Relaxed structures: Fm-3m NiO(100) on P-4m2 InGaP2(001) [zincblende (100)]

2 cells of NiO(100) on 2 of InGaP2(001), with [011] along [110]; the film is strained by −3.9% and −4.0% in the plane and +2.3% along its normal. The learned potential PET-MAD placed the film on the substrate, for up to three pairs of terminations. DFT then relaxed up to 6 Å on each side of the interface, with the rest of the substrate held and the rest of the film rigid, and the same atoms of each slab alone.

The strained slab of Fm-3m NiO(100) alone (36 Ni and 36 O atoms), relaxed in r2SCAN+rVV10:
72
Lattice="3.9847 3.9847 0 -3.9847 3.9847 0 0 0 30.24" pbc="T T F"
O -1.979 1.981 6.603
Ni 0.015 1.979 6.615
O -3.971 3.973 6.603
Ni -1.977 3.971 6.615
O 0.013 3.973 6.603
Ni 2.008 3.971 6.615
O -1.979 5.965 6.603
Ni 0.015 5.963 6.615
Ni -1.987 1.99 8.705
O 0.004 1.991 8.72
Ni -3.98 3.982 8.705
O -1.988 3.983 8.72
Ni 0.005 3.982 8.705
O 1.997 3.983 8.72
Ni -1.987 5.975 8.705
O 0.004 5.975 8.72
O -1.987 1.991 10.86
Ni 0.005 1.991 10.854
O -3.979 3.983 10.86
Ni -1.987 3.983 10.854
O 0.006 3.983 10.86
Ni 1.998 3.983 10.854
O -1.987 5.976 10.86
Ni 0.005 5.976 10.854
Ni -1.986 1.992 12.998
O 0.007 1.992 12.998
Ni -3.978 3.984 12.998
O -1.986 3.984 12.998
Ni 0.007 3.984 12.998
O 1.999 3.984 12.998
Ni -1.986 5.976 12.998
O 0.007 5.976 12.998
O 0.003 0.003 15.121
O -1.989 1.995 15.121
Ni 0.003 1.995 15.121
O 1.995 1.995 15.121
Ni -1.989 3.987 15.121
O 0.003 3.987 15.121
Ni 1.995 3.987 15.121
Ni 0.003 5.98 15.121
Ni 0 0.006 17.244
Ni -1.993 1.998 17.244
O 0 1.998 17.244
Ni 1.992 1.998 17.244
O -1.993 3.991 17.244
Ni 0 3.991 17.244
O 1.992 3.991 17.244
O 0 5.983 17.244
O -0.001 0.005 19.381
O -1.993 1.997 19.381
Ni -0.001 1.997 19.402
O 1.991 1.998 19.381
Ni -1.993 3.989 19.403
O 0 3.99 19.381
Ni 1.992 3.99 19.402
Ni 0 5.982 19.403
O -0.001 1.996 21.532
O -1.994 3.989 21.533
O 1.991 3.989 21.532
O -0.001 5.981 21.533
Ni -0.001 0.004 21.553
Ni -1.994 1.996 21.553
Ni 1.991 1.996 21.553
Ni -0.001 3.988 21.553
O -0.001 0.003 23.71
O -1.993 1.995 23.71
Ni -0.001 1.995 23.704
O 1.991 1.995 23.71
Ni -1.994 3.987 23.705
O -0.001 3.988 23.71
Ni 1.991 3.987 23.704
Ni -0.001 5.98 23.705

The interface (8 Ga, 8 In, 36 Ni, 36 O and 16 P atoms), relaxed in r2SCAN+rVV10:
104
Lattice="3.9847 3.9847 0 -3.9847 3.9847 0 0 0 53.76" pbc="T T F"
In -0.005 0.008 6.623
P -0.003 2.363 6.959
P -0.003 5.621 6.96
Ga 1.988 1.993 8.351
Ga 1.987 5.978 8.35
P -2.006 3.985 9.683
P 2.007 3.985 9.683
In 0 0 11.23
In 0 3.985 11.23
P 0 1.992 12.778
P 0 5.977 12.778
Ga -1.992 1.992 14.084
Ga 1.992 1.992 14.084
P -1.992 3.985 15.391
P 1.992 3.985 15.391
In 0 0 16.939
In 0 3.985 16.939
P 0 1.992 18.487
P 0 5.977 18.487
Ga -1.992 1.992 19.794
Ga 1.992 1.992 19.794
P -1.992 3.985 21.1
P 1.992 3.985 21.1
In 0 0 22.648
In 0 3.985 22.648
P 0.003 2.011 24.231
P 0.003 5.959 24.231
Ga -1.989 1.993 25.585
Ga -1.989 5.976 25.584
P -2.349 3.986 26.982
P 2.355 3.984 26.981
In 0.003 3.984 27.487
Ni -2.042 3.997 29.705
O 0.013 3.994 29.709
Ni 2.067 3.993 29.691
O -1.978 2.001 29.929
O -1.978 5.987 29.93
Ni 0.02 1.974 29.982
O -3.973 3.993 30.037
Ni 0.016 6.008 29.977
Ni -1.986 2.002 32.007
O 0.005 2.022 32.038
Ni 2 2.003 32.01
O -1.969 3.996 32.028
Ni 0.01 3.995 32.037
O 1.987 3.996 32.032
O 0.005 5.975 32.037
Ni 0.01 0.012 32.055
O 0.001 0.02 34.174
O -1.991 2.012 34.169
Ni 0.001 2.013 34.17
O 1.994 2.012 34.17
Ni -1.991 4.004 34.153
O 0 4.005 34.161
Ni 1.993 4.005 34.152
Ni 0.001 5.996 34.17
Ni -0.006 0.027 36.292
Ni -1.998 2.02 36.292
O -0.006 2.02 36.292
Ni 1.986 2.02 36.292
O -1.998 4.012 36.292
Ni -0.006 4.012 36.292
O 1.986 4.012 36.292
O -0.006 6.004 36.292
O -0.009 0.031 38.415
O -2.002 2.023 38.415
Ni -0.009 2.023 38.415
O 1.983 2.023 38.415
Ni -2.002 4.016 38.415
O -0.009 4.016 38.415
Ni 1.983 4.016 38.415
Ni -0.009 6.008 38.415
Ni -0.013 0.034 40.538
Ni -2.005 2.027 40.538
O -0.013 2.027 40.538
Ni 1.98 2.027 40.538
O -2.005 4.019 40.538
Ni -0.013 4.019 40.538
O 1.98 4.019 40.538
O -0.013 6.011 40.538
O -0.013 0.033 42.676
O -2.005 2.025 42.675
Ni -0.013 2.026 42.697
O 1.979 2.026 42.676
Ni -2.005 4.018 42.697
O -0.013 4.018 42.675
Ni 1.979 4.018 42.697
Ni -0.013 6.01 42.697
Ni -0.014 0.032 44.847
Ni -2.006 2.024 44.847
O -0.014 2.024 44.826
Ni 1.979 2.024 44.847
O -2.006 4.017 44.827
Ni -0.014 4.016 44.847
O 1.979 4.017 44.826
O -0.014 6.009 44.827
O -0.014 0.031 47.004
O -2.006 2.023 47.004
Ni -0.013 2.023 46.998
O 1.979 2.023 47.004
Ni -2.006 4.016 46.999
O -0.014 4.016 47.004
Ni 1.979 4.016 46.998
Ni -0.014 6.008 46.999
